Relaxed point defects in AlSbO4 (P-421m)

Each is one defect in a periodic cell, named by the atoms that it adds and removes. Nearby atoms may have rearranged, and its site needn't be the most stable one. Unless it was free, the lattice is the bulk crystal's, which may come from another functional.

One O vacancy (Al24O95Sb24, charge +2), loosely relaxed in r2SCAN:
143
Lattice="9.0327 0 0 0 9.0327 0 0 0 18.0541" pbc="T T T"
O 3.078 5.337 0.635
O 7.602 0.828 0.669
O 3.182 0.893 0.675
O 5.854 3.588 0.674
O 7.667 5.441 0.675
O 1.329 8.113 0.673
O 5.835 8.094 0.67
Al 8.837 2.063 0.773
Al 4.518 2.236 0.755
Al 4.529 6.787 0.758
Al 9.01 6.778 0.756
Sb 6.765 4.516 2.089
Sb 2.256 9.024 2.089
Sb 6.718 8.976 2.12
O 0.876 1.447 2.209
O 3.601 3.127 2.241
O 8.222 3.135 2.208
O 0.868 5.86 2.242
O 5.356 1.389 2.269
Sb 2.391 4.649 2.26
O 5.325 5.881 2.264
O 3.622 7.584 2.264
O 8.163 7.615 2.269
O 3.158 0.909 3.715
O 7.683 0.91 3.697
Al 4.516 2.234 3.683
Al 0.006 2.264 3.653
O 1.37 3.629 3.723
O 5.858 3.59 3.712
O 7.683 5.417 3.715
Al 4.537 6.796 3.694
Al 9.009 6.775 3.683
O 1.331 8.117 3.713
O 5.856 8.114 3.746
O 3.202 5.461 3.824
Sb 6.79 0.016 5.18
O 0.866 1.404 5.239
O 8.178 3.125 5.239
Sb 2.241 4.499 5.241
Sb 6.77 4.509 5.171
Sb 2.251 9.028 5.172
O 5.381 1.393 5.253
O 3.646 3.121 5.259
O 0.862 5.904 5.259
O 5.389 5.913 5.263
O 3.654 7.648 5.263
O 8.167 7.64 5.254
Al 4.517 2.254 6.627
Al 9.028 2.254 6.62
Al 4.524 6.782 6.627
Al 9.028 6.776 6.627
O 3.162 0.914 6.77
O 7.689 0.915 6.775
O 1.341 3.599 6.804
O 5.867 3.603 6.772
O 3.166 5.424 6.792
O 7.688 5.42 6.77
O 1.344 8.126 6.772
O 5.873 8.131 6.771
O 0.857 1.4 8.228
O 5.375 1.4 8.224
O 3.658 3.12 8.229
O 8.174 3.116 8.228
O 0.862 5.917 8.229
O 5.377 5.92 8.225
O 3.661 7.636 8.225
O 8.175 7.634 8.224
Sb 2.259 0.003 8.257
Sb 6.776 0.002 8.26
Sb 2.262 4.521 8.285
Sb 6.777 4.518 8.257
O 3.118 0.863 9.821
O 7.635 0.86 9.822
Sb 4.521 2.26 9.8
Sb 9.032 2.258 9.802
O 1.4 3.659 9.834
O 5.918 3.66 9.821
O 3.123 5.382 9.833
O 7.637 5.377 9.821
Sb 0.001 6.779 9.8
Sb 4.523 6.781 9.799
O 1.402 8.177 9.821
O 5.919 8.178 9.822
O 0.911 1.35 11.28
O 5.435 1.351 11.275
O 3.613 3.172 11.276
O 8.124 3.169 11.281
O 0.913 5.872 11.276
O 5.434 5.87 11.274
O 3.611 7.692 11.274
O 8.125 7.693 11.275
Al 2.26 0.005 11.441
Al 6.78 0.007 11.44
Al 2.265 4.523 11.43
Al 6.779 4.519 11.441
O 3.125 0.873 12.795
O 7.647 0.873 12.804
O 1.398 3.657 12.785
O 5.915 3.652 12.802
O 3.133 5.392 12.781
O 7.647 5.384 12.795
O 1.393 8.174 12.801
O 5.919 8.177 12.794
Sb 0.006 2.264 12.891
Sb 4.525 2.254 12.884
Sb 4.528 6.787 12.878
Sb 9.028 6.784 12.884
O 5.433 1.347 14.338
O 0.925 1.358 14.343
O 3.603 3.174 14.322
O 8.133 3.184 14.344
Al 2.263 4.522 14.318
O 0.915 5.861 14.322
O 5.455 5.881 14.323
O 3.622 7.714 14.323
O 8.122 7.692 14.338
Al 6.801 0.027 14.387
Al 6.773 4.514 14.39
Al 2.255 9.031 14.389
O 3.166 5.424 15.681
O 3.107 0.862 15.802
O 7.66 0.886 15.818
O 5.91 3.645 15.807
O 1.424 3.682 15.771
O 7.636 5.366 15.802
O 1.387 8.168 15.807
O 5.932 8.19 15.788
Sb 4.552 6.811 15.932
Sb 0.026 2.284 15.965
Sb 4.497 2.261 15.95
Sb 0.003 6.756 15.951
Al 2.386 4.645 17.083
Al 6.767 4.519 17.281
Al 2.26 9.025 17.281
Al 6.753 9.012 17.261
O 5.406 1.349 17.378
O 3.532 3.184 17.388
O 0.925 5.79 17.388
O 5.383 5.839 17.382
O 3.58 7.642 17.382
O 8.123 7.665 17.378
O 0.938 1.423 17.454
O 8.197 3.197 17.454

One Al vacancy (Al23O96Sb24, charge -3), loosely relaxed in r2SCAN:
143
Lattice="9.0327 0 0 0 9.0327 0 0 0 18.0541" pbc="T T T"
O 3.174 0.906 0.655
O 7.682 0.909 0.663
O 1.348 3.608 0.664
O 5.856 3.611 0.655
O 3.168 5.428 0.665
O 7.68 5.434 0.656
O 1.351 8.116 0.655
O 5.863 8.123 0.665
Al -0.001 2.259 0.802
Al 4.516 2.259 0.781
Al -0.001 6.775 0.781
Al 4.515 6.775 0.786
Sb 2.256 0.002 2.098
Sb 6.773 0 2.111
Sb 2.258 4.518 2.111
Sb 6.775 4.515 2.099
O 5.388 1.406 2.245
O 3.643 3.112 2.244
O 0.853 5.904 2.244
O 5.372 5.919 2.247
O 3.659 7.631 2.248
O 8.179 7.647 2.245
O 0.861 1.395 2.254
O 8.169 3.121 2.254
O 3.23 0.875 3.682
O 7.679 0.905 3.697
Al 4.515 2.259 3.66
O 1.35 3.61 3.695
O 5.801 3.642 3.683
O 3.16 5.419 3.746
O 7.649 5.489 3.682
Al -0.001 6.775 3.661
Al 4.516 6.775 3.675
O 1.383 8.061 3.683
O 5.872 8.132 3.746
Al 9.03 2.257 3.76
Sb 2.225 0.033 5.148
O 0.906 1.354 5.125
O 8.126 3.164 5.124
Sb 6.805 4.485 5.147
Sb 6.816 0.042 5.201
O 5.378 1.404 5.245
O 3.652 3.112 5.245
Sb 2.215 4.474 5.198
O 0.853 5.911 5.245
O 5.394 5.897 5.244
O 8.178 7.637 5.245
O 3.637 7.654 5.244
Al 4.516 2.258 6.608
Al -0.001 6.775 6.608
Al 4.515 6.774 6.586
O 3.196 0.895 6.792
O 7.645 0.872 6.786
O 1.388 3.647 6.787
O 5.835 3.622 6.791
O 3.199 5.458 6.787
O 7.668 5.455 6.792
O 1.363 8.094 6.792
O 5.831 8.09 6.787
Sb 6.784 0.01 8.231
Sb 2.248 4.507 8.234
Sb 2.243 0.015 8.255
O 5.368 1.401 8.255
O 3.664 3.116 8.254
Sb 6.788 4.503 8.255
O 0.857 5.923 8.254
O 5.382 5.908 8.25
O 3.648 7.642 8.25
O 8.175 7.627 8.255
O 0.905 1.348 8.364
O 8.123 3.166 8.364
Sb 0 2.259 9.758
Sb 4.515 2.259 9.798
O 3.116 5.376 9.833
Sb 0 6.774 9.798
Sb 4.516 6.775 9.784
O 5.916 8.175 9.832
O 3.156 0.829 9.866
O 7.618 0.845 9.859
O 1.413 3.672 9.859
O 5.875 3.688 9.867
O 7.602 5.416 9.866
O 1.43 8.133 9.867
O 0.905 1.352 11.298
O 5.431 1.357 11.297
O 3.6 3.16 11.298
O 8.125 3.165 11.298
O 0.901 5.858 11.297
O 5.42 5.87 11.292
O 3.612 7.68 11.292
O 8.131 7.691 11.297
Al 2.255 0.002 11.422
Al 6.78 0.006 11.418
Al 2.252 4.511 11.419
Al 6.776 4.514 11.422
O 3.124 0.86 12.8
O 7.635 0.862 12.803
O 1.396 3.655 12.804
O 5.907 3.657 12.8
O 3.12 5.379 12.793
O 7.633 5.384 12.8
O 1.398 8.166 12.8
O 5.912 8.171 12.793
Sb -0.001 2.259 12.872
Sb 4.515 2.259 12.882
Sb -0.001 6.774 12.881
Sb 4.516 6.775 12.873
O 0.913 1.344 14.321
O 5.43 1.345 14.324
O 3.601 3.172 14.324
O 8.118 3.173 14.321
O 0.913 5.86 14.324
O 5.429 5.862 14.32
O 3.603 7.688 14.32
O 8.118 7.689 14.323
Al 2.257 0.001 14.382
Al 6.776 0.003 14.381
Al 2.255 4.515 14.382
Al 6.774 4.516 14.382
O 3.121 0.863 15.775
O 7.636 0.863 15.777
O 1.395 3.654 15.778
O 5.91 3.655 15.775
O 3.119 5.379 15.776
O 7.635 5.381 15.775
O 1.395 8.169 15.775
O 5.911 8.171 15.775
Sb 4.516 2.259 15.96
Sb 9.032 2.259 15.96
Sb 4.516 6.775 15.958
Sb 9.032 6.775 15.96
Al 2.257 0.001 17.287
Al 6.776 0.003 17.291
Al 2.254 4.515 17.291
Al 6.773 4.517 17.287
O 0.914 1.344 17.371
O 5.43 1.345 17.369
O 3.6 3.173 17.369
O 8.117 3.173 17.371
O 0.913 5.86 17.369
O 5.429 5.862 17.368
O 3.602 7.689 17.368
O 8.118 7.69 17.369

One Sb vacancy (Al24O96Sb23, charge -5), loosely relaxed in r2SCAN:
143
Lattice="9.0327 0 0 0 9.0327 0 0 0 18.0541" pbc="T T T"
O 3.165 0.913 0.68
O 7.685 0.91 0.675
Al 0 2.258 0.735
O 1.348 3.606 0.675
O 5.868 3.603 0.68
O 3.167 5.425 0.683
O 7.688 5.423 0.679
O 1.345 8.126 0.68
O 5.866 8.124 0.683
Al 4.516 2.258 0.774
Al 0 6.774 0.774
Al 4.517 6.774 0.771
Sb 2.256 0.002 2.115
Sb 6.779 0.004 2.115
Sb 2.254 4.512 2.115
Sb 6.777 4.514 2.115
O 0.859 1.399 2.26
O 5.377 1.399 2.266
O 3.656 3.117 2.266
O 8.174 3.117 2.261
O 0.859 5.914 2.266
O 5.377 5.914 2.267
O 3.656 7.635 2.267
O 8.174 7.635 2.266
O 3.177 0.904 3.721
O 7.678 0.903 3.727
Al 0 2.258 3.696
Al 4.517 2.258 3.683
O 1.355 3.613 3.727
O 5.857 3.613 3.722
O 3.172 5.43 3.727
O 7.679 5.434 3.722
Al 0 6.774 3.683
Al 4.517 6.774 3.693
O 1.354 8.114 3.722
O 5.861 8.119 3.727
Sb 2.255 0.004 5.197
O 0.86 1.399 5.225
O 5.383 1.403 5.229
O 3.65 3.113 5.229
O 8.173 3.118 5.225
Sb 2.268 4.526 5.207
Sb 6.779 4.513 5.198
O 0.855 5.908 5.229
O 5.371 5.92 5.244
O 3.662 7.629 5.244
O 8.178 7.641 5.229
Sb 6.765 9.023 5.207
Al 4.516 2.258 6.627
Al 0 6.775 6.627
O 3.225 0.875 6.731
O 7.679 0.904 6.729
Al 0 2.258 6.733
O 1.354 3.612 6.729
O 5.808 3.641 6.73
O 7.65 5.483 6.731
Al 4.517 6.775 6.667
O 1.383 8.066 6.73
O 3.143 5.401 6.809
O 5.89 8.149 6.809
O 0.881 1.376 8.069
O 8.151 3.139 8.069
O 5.381 1.424 8.197
O 3.652 3.092 8.197
O 0.834 5.911 8.197
O 5.402 5.889 8.2
O 8.199 7.638 8.196
O 3.631 7.66 8.199
Sb 2.182 0.076 8.27
Sb 6.865 0.091 8.335
Sb 2.168 4.426 8.335
Sb 6.851 4.44 8.268
O 3.17 0.827 9.824
Sb 4.516 2.258 9.786
O 5.863 3.689 9.824
O 3.152 5.41 9.802
O 7.602 5.427 9.823
Sb 0 6.775 9.785
Sb 4.516 6.775 9.766
O 1.431 8.121 9.824
O 5.881 8.139 9.802
O 7.59 0.814 9.896
O 1.444 3.702 9.896
O 5.409 1.356 11.297
O 3.624 3.16 11.297
O 0.903 5.883 11.297
O 5.432 5.859 11.286
O 3.601 7.69 11.286
O 8.13 7.666 11.297
Al 6.826 0.051 11.388
O 0.99 1.27 11.396
O 8.043 3.246 11.397
Al 2.207 4.465 11.388
Al 2.218 0.041 11.471
Al 6.816 4.475 11.47
Sb 0.001 2.257 12.663
O 7.611 0.835 12.832
O 1.422 3.681 12.833
O 3.122 5.38 12.789
O 5.911 8.169 12.789
O 3.188 0.818 12.858
Sb 4.516 2.258 12.882
O 5.845 3.697 12.858
O 7.594 5.445 12.858
Sb 0 6.775 12.882
Sb 4.516 6.774 12.856
O 1.439 8.103 12.858
Al 6.789 0.014 14.349
O 0.903 1.356 14.297
O 8.13 3.16 14.297
Al 2.244 4.502 14.349
O 5.425 5.866 14.343
O 3.608 7.683 14.344
Al 2.238 0.02 14.373
O 5.436 1.356 14.351
O 3.597 3.16 14.351
Al 6.795 4.496 14.373
O 0.903 5.855 14.351
O 8.13 7.693 14.351
O 3.122 0.858 15.804
O 7.628 0.853 15.795
O 1.405 3.663 15.795
O 5.911 3.658 15.804
O 3.117 5.375 15.791
O 7.634 5.38 15.804
O 1.4 8.169 15.804
O 5.916 8.174 15.791
Sb 0 2.258 15.86
Sb 4.516 2.258 15.945
Sb 0 6.775 15.945
Sb 4.516 6.774 15.935
Al 2.249 0.01 17.271
Al 6.779 0.004 17.265
O 0.903 1.355 17.349
O 8.13 3.161 17.349
Al 2.254 4.512 17.265
Al 6.785 4.506 17.271
O 5.424 1.347 17.389
O 3.609 3.169 17.389
O 0.911 5.867 17.389
O 5.427 5.865 17.385
O 3.606 7.684 17.385
O 8.122 7.682 17.389

One interstitial O atom (Al24O97Sb24, charge -2), loosely relaxed in r2SCAN:
145
Lattice="9.0327 0 0 0 9.0327 0 0 0 18.0541" pbc="T T T"
O 3.168 0.916 0.667
O 7.688 0.912 0.667
O 1.342 3.605 0.656
O 5.861 3.608 0.664
O 3.171 5.428 0.664
O 7.689 5.43 0.657
O 1.344 8.125 0.668
O 5.864 8.12 0.665
Al 4.515 2.259 0.767
Al 9.031 2.258 0.759
Al 0.001 6.779 0.759
Al 4.516 6.777 0.768
Sb 2.258 0.004 2.096
Sb 6.772 0 2.092
Sb 2.253 4.514 2.085
Sb 6.778 4.523 2.086
O 0.865 1.405 2.256
O 5.377 1.395 2.26
O 3.645 3.115 2.258
O 8.169 3.121 2.254
O 0.862 5.915 2.254
O 5.386 5.922 2.257
O 3.654 7.641 2.26
O 8.165 7.632 2.255
O 3.176 0.908 3.725
O 7.691 0.902 3.719
Al 0.003 2.261 3.659
Al 4.506 2.251 3.664
O 1.353 3.622 3.72
O 5.834 3.602 3.702
O 3.195 5.433 3.703
O 7.677 5.415 3.72
Al 4.524 6.785 3.664
Al 9.028 6.775 3.657
O 1.338 8.136 3.72
O 5.855 8.13 3.724
Sb 2.26 0 5.186
Sb 6.77 0.006 5.184
O 0.886 1.418 5.231
O 5.384 1.412 5.243
O 8.149 3.091 5.207
Sb 6.747 4.482 5.162
Sb 2.281 4.554 5.164
O 0.879 5.944 5.207
O 3.645 7.626 5.242
O 8.142 7.621 5.229
O 3.643 3.12 5.264
O 5.386 5.917 5.263
Al 4.502 2.222 6.637
Al 0.035 2.314 6.587
Al 8.993 6.726 6.584
Al 4.527 6.814 6.635
O 1.297 3.732 6.705
O 7.734 5.304 6.701
O 3.158 0.849 6.78
O 7.745 0.912 6.758
O 5.857 3.603 6.783
O 3.173 5.436 6.782
O 1.286 8.121 6.75
O 5.863 8.189 6.772
O 1.146 1.76 8.098
O 7.866 7.271 8.093
O 5.371 1.364 8.195
O 3.658 3.128 8.211
O 8.169 3.097 8.206
O 0.862 5.948 8.205
O 5.369 5.912 8.213
O 3.662 7.673 8.191
Sb 2.225 4.504 8.264
Sb 6.806 4.54 8.266
Sb 2.1 9.03 8.306
Sb 6.916 9.026 8.294
O 0.03 9.006 9.018
Sb 0.003 2.117 9.73
Sb 0.007 6.936 9.73
O 3.086 0.868 9.824
Sb 4.53 2.229 9.765
O 1.367 3.664 9.837
O 5.912 3.658 9.819
O 3.122 5.374 9.82
O 7.669 5.378 9.837
Sb 4.493 6.812 9.768
O 5.942 8.171 9.825
O 7.289 1.145 9.92
O 1.783 7.861 9.943
O 3.602 3.178 11.249
O 5.431 5.858 11.247
O 0.91 1.287 11.276
O 5.311 1.302 11.323
O 8.186 3.165 11.253
O 0.842 5.866 11.256
O 3.741 7.745 11.334
O 8.123 7.749 11.28
Al 6.724 0.035 11.445
Al 2.22 4.533 11.396
Al 6.812 4.507 11.394
Al 2.312 8.994 11.446
O 3.09 0.885 12.823
O 7.616 0.891 12.799
Sb 0.004 2.261 12.846
O 1.411 3.647 12.788
O 5.916 3.646 12.768
O 3.118 5.391 12.768
O 7.621 5.389 12.788
Sb 9.031 6.772 12.846
O 1.418 8.145 12.802
O 5.948 8.151 12.826
Sb 4.483 2.284 12.867
Sb 4.556 6.75 12.868
O 0.9 1.34 14.311
O 5.413 1.355 14.311
O 3.603 3.198 14.328
O 8.129 3.18 14.306
O 5.432 5.836 14.331
O 0.905 5.855 14.307
O 3.623 7.68 14.312
O 8.135 7.695 14.311
Al 6.774 0.005 14.374
Al 2.25 4.526 14.367
Al 6.784 4.508 14.367
Al 2.26 9.029 14.374
O 3.119 0.865 15.777
O 7.629 0.869 15.776
O 5.921 3.646 15.773
O 1.395 3.656 15.771
O 3.113 5.389 15.773
O 7.639 5.379 15.772
O 1.405 8.166 15.776
O 5.914 8.171 15.777
Sb 4.521 2.255 15.947
Sb 9.032 2.26 15.936
Sb 0.002 6.775 15.935
Sb 4.511 6.781 15.949
Al 2.256 0.004 17.272
Al 6.776 0 17.271
Al 2.257 4.518 17.263
Al 6.775 4.517 17.263
O 0.909 1.346 17.363
O 5.428 1.344 17.375
O 3.606 3.174 17.367
O 8.119 3.171 17.365
O 0.914 5.865 17.365
O 5.427 5.862 17.368
O 3.603 7.692 17.376
O 8.123 7.69 17.362

One interstitial Al atom (Al25O96Sb24, charge +3), loosely relaxed in r2SCAN:
145
Lattice="9.0327 0 0 0 9.0327 0 0 0 18.0541" pbc="T T T"
Al 4.512 0.001 0.612
O 7.694 0.928 0.665
O 3.049 0.964 0.709
O 1.353 3.579 0.692
O 5.89 3.656 0.698
O 3.135 5.38 0.697
O 7.672 5.457 0.692
O 1.33 8.109 0.665
O 5.976 8.073 0.71
Al 9.017 2.303 0.767
Al 4.483 2.572 0.795
Al 4.543 6.463 0.793
Al 0.009 6.733 0.767
O 5.265 1.239 2.098
Sb 2.196 4.507 2.141
Sb 6.83 4.529 2.141
O 3.76 7.798 2.099
Sb 6.929 0.015 2.162
Sb 2.098 9.02 2.162
O 0.786 1.393 2.29
O 8.184 3.128 2.278
O 3.655 3.157 2.303
O 0.841 5.907 2.278
O 5.37 5.878 2.302
O 8.241 7.642 2.291
O 3.127 0.905 3.704
Al 4.485 2.235 3.682
Al 9.025 2.293 3.722
O 5.885 3.544 3.707
O 3.141 5.49 3.707
Al 0.003 6.742 3.722
Al 4.542 6.799 3.683
O 5.898 8.131 3.704
O 7.658 0.964 3.762
O 1.352 3.604 3.755
O 7.675 5.431 3.755
O 1.368 8.072 3.763
Sb 2.267 0.01 5.214
O 5.347 1.373 5.241
O 3.658 3.134 5.247
Sb 2.277 4.542 5.195
Sb 6.749 4.492 5.194
O 5.368 5.901 5.248
O 3.68 7.662 5.24
Sb 6.76 9.025 5.213
O 0.857 1.385 5.263
O 8.169 3.128 5.272
O 0.858 5.906 5.271
O 8.17 7.65 5.264
Al 0.004 2.262 6.64
Al 4.509 2.261 6.633
Al 4.518 6.775 6.633
Al 9.023 6.772 6.641
O 3.164 0.919 6.791
O 7.667 0.917 6.785
O 1.362 3.608 6.777
O 5.858 3.596 6.786
O 3.169 5.439 6.786
O 7.663 5.426 6.777
O 1.359 8.118 6.785
O 5.863 8.117 6.79
O 0.852 1.396 8.234
O 5.367 1.395 8.234
O 3.657 3.122 8.235
O 8.177 3.123 8.232
O 0.849 5.912 8.232
O 5.37 5.913 8.235
O 3.66 7.64 8.234
O 8.174 7.638 8.234
Sb 2.255 0 8.281
Sb 6.772 0.002 8.281
Sb 2.254 4.517 8.274
Sb 6.773 4.518 8.275
O 3.112 0.863 9.839
O 7.627 0.867 9.839
Sb 4.513 2.26 9.807
Sb 9.029 2.262 9.806
O 1.398 3.656 9.836
O 5.917 3.653 9.835
O 3.109 5.382 9.835
O 7.629 5.379 9.837
Sb 4.513 6.775 9.807
Sb 9.03 6.773 9.806
O 1.399 8.168 9.838
O 5.913 8.172 9.839
O 0.904 1.342 11.285
O 5.418 1.347 11.293
O 3.606 3.174 11.289
O 8.121 3.17 11.29
O 0.904 5.865 11.29
O 5.42 5.861 11.289
O 3.607 7.688 11.293
O 8.122 7.693 11.284
Al 6.771 0.005 11.45
Al 2.255 4.521 11.45
Al 6.771 4.515 11.45
Al 2.254 9.031 11.45
O 3.111 0.871 12.817
O 7.634 0.871 12.816
O 1.401 3.647 12.81
O 5.902 3.648 12.82
O 3.124 5.388 12.819
O 7.625 5.388 12.81
O 1.392 8.164 12.817
O 5.915 8.165 12.817
Sb 0.007 2.257 12.881
Sb 4.505 2.26 12.888
Sb 4.52 6.775 12.886
Sb 9.018 6.778 12.881
O 8.118 3.184 14.326
O 0.906 5.851 14.327
Al 6.778 0.005 14.38
O 0.905 1.349 14.352
O 5.397 1.323 14.356
O 3.6 3.178 14.355
Al 2.269 4.536 14.388
Al 6.756 4.499 14.387
O 5.424 5.858 14.355
O 3.629 7.711 14.357
O 8.12 7.686 14.352
Al 2.248 9.03 14.38
O 3.088 0.852 15.84
O 7.622 0.902 15.792
O 5.917 3.59 15.831
O 1.407 3.671 15.798
O 3.109 5.444 15.83
O 7.618 5.364 15.797
O 1.402 8.133 15.792
O 5.937 8.184 15.839
Sb 4.485 2.243 15.946
Sb 9.018 2.311 15.934
Sb 0.005 6.725 15.935
Sb 4.54 6.793 15.95
Al 2.064 0.022 17.235
Al 6.958 9.013 17.235
Al 2.223 4.519 17.275
Al 6.803 4.516 17.275
O 0.85 1.365 17.379
O 3.607 3.205 17.376
O 8.12 3.193 17.394
O 0.906 5.843 17.394
O 5.42 5.828 17.376
O 8.175 7.672 17.379
O 5.297 1.242 17.504
O 3.727 7.791 17.504

One interstitial Sb atom (Al24O96Sb25, charge +3), loosely relaxed in r2SCAN:
145
Lattice="9.0327 0 0 0 9.0327 0 0 0 18.0541" pbc="T T T"
O 1.173 8.038 0.355
O 3.243 1.11 0.469
O 7.674 0.908 0.646
Al 4.481 2.563 0.596
Al 9.004 6.615 0.615
Al 9.004 2.361 0.709
O 1.329 3.623 0.689
O 5.887 3.651 0.658
O 3.158 5.351 0.663
O 7.677 5.424 0.699
Al 4.541 6.503 0.768
O 5.616 8.254 0.962
Sb 3.898 0.089 1.922
Sb 2.247 4.498 2.126
Sb 6.81 4.484 2.122
Sb 1.303 8.727 2.108
Sb 6.933 0.049 2.162
O 5.361 1.371 2.333
O 0.66 1.472 2.257
O 3.69 3.123 2.262
O 8.136 3.12 2.279
O 5.448 5.814 2.297
O 0.9 5.972 2.274
O 3.705 7.284 2.349
O 8.422 7.769 2.279
Al 9.008 2.326 3.739
O 1.342 3.602 3.735
O 7.705 5.411 3.747
O 5.913 8.11 3.694
O 3.365 0.902 3.807
O 7.703 0.922 3.783
Al 4.517 2.386 3.803
O 5.901 3.589 3.771
O 3.195 5.346 3.775
Al 0.022 6.63 3.828
Al 4.61 6.596 3.772
O 1.249 8.024 3.981
Sb 2.347 0.007 5.213
O 0.936 1.404 5.242
Sb 2.257 4.478 5.228
Sb 6.819 4.496 5.23
Sb 6.764 9.003 5.231
O 5.443 1.413 5.306
O 3.669 3.114 5.308
O 8.207 3.109 5.284
O 0.846 5.838 5.321
O 5.424 5.885 5.295
O 3.706 7.607 5.259
O 8.116 7.575 5.298
Al 0.043 2.22 6.652
Al 4.554 2.247 6.682
Al 0.014 6.779 6.679
Al 4.527 6.759 6.672
O 3.212 0.897 6.807
O 7.722 0.877 6.781
O 1.372 3.581 6.806
O 5.887 3.604 6.794
O 3.177 5.415 6.785
O 7.704 5.409 6.806
O 1.379 8.122 6.777
O 5.862 8.12 6.81
O 0.874 1.39 8.231
O 5.406 1.408 8.24
O 3.678 3.119 8.234
O 8.181 3.102 8.229
O 0.877 5.918 8.236
O 5.384 5.908 8.239
O 3.663 7.618 8.238
O 8.189 7.631 8.235
Sb 6.795 0.001 8.285
Sb 2.275 4.517 8.286
Sb 6.787 4.508 8.291
Sb 2.268 9.02 8.279
O 3.132 0.858 9.822
O 7.651 0.859 9.832
Sb 0.011 2.262 9.802
Sb 4.525 2.259 9.805
O 1.406 3.66 9.826
O 5.92 3.66 9.838
O 3.128 5.379 9.836
O 7.645 5.379 9.832
Sb 0.011 6.774 9.807
Sb 4.528 6.776 9.814
O 1.405 8.174 9.833
O 5.923 8.177 9.828
O 0.922 1.356 11.271
O 5.435 1.355 11.273
O 3.606 3.178 11.265
O 8.127 3.178 11.269
O 0.918 5.868 11.276
O 5.435 5.872 11.285
O 3.612 7.692 11.28
O 8.124 7.69 11.27
Al 2.264 0.005 11.432
Al 6.781 0.008 11.436
Al 2.264 4.528 11.441
Al 6.78 4.524 11.441
O 3.126 0.878 12.78
O 7.648 0.878 12.782
O 1.396 3.667 12.788
O 5.905 3.668 12.79
O 3.128 5.397 12.795
O 7.637 5.395 12.79
O 1.39 8.178 12.783
O 5.91 8.182 12.788
Sb 0.005 2.275 12.866
Sb 4.511 2.277 12.856
Sb 4.521 6.787 12.889
Sb 9.031 6.783 12.866
Al 2.251 0.012 14.335
Al 6.77 0.021 14.337
O 0.922 1.361 14.31
O 5.436 1.358 14.292
O 3.602 3.192 14.306
O 8.119 3.19 14.309
O 0.902 5.881 14.317
O 5.43 5.895 14.348
O 3.6 7.717 14.323
O 8.094 7.706 14.3
Al 6.764 4.533 14.36
Al 2.263 4.553 14.36
O 7.661 0.887 15.745
O 1.372 8.185 15.749
O 3.124 0.865 15.755
O 1.404 3.67 15.755
O 5.913 3.664 15.764
O 3.105 5.446 15.781
O 7.628 5.39 15.762
O 5.878 8.237 15.789
Sb 0.014 2.292 15.903
Sb 4.526 2.261 15.877
Sb 8.986 6.811 15.896
Sb 4.5 6.828 15.953
Al 2.225 0.026 17.173
Al 6.798 0.103 17.165
Al 2.227 4.538 17.209
Al 6.786 4.527 17.213
O 3.61 3.278 17.257
O 0.853 5.806 17.298
O 0.904 1.387 17.375
O 5.467 1.432 17.36
O 8.114 3.191 17.354
O 5.459 5.89 17.377
O 7.97 7.64 17.36
O 3.618 7.692 17.474
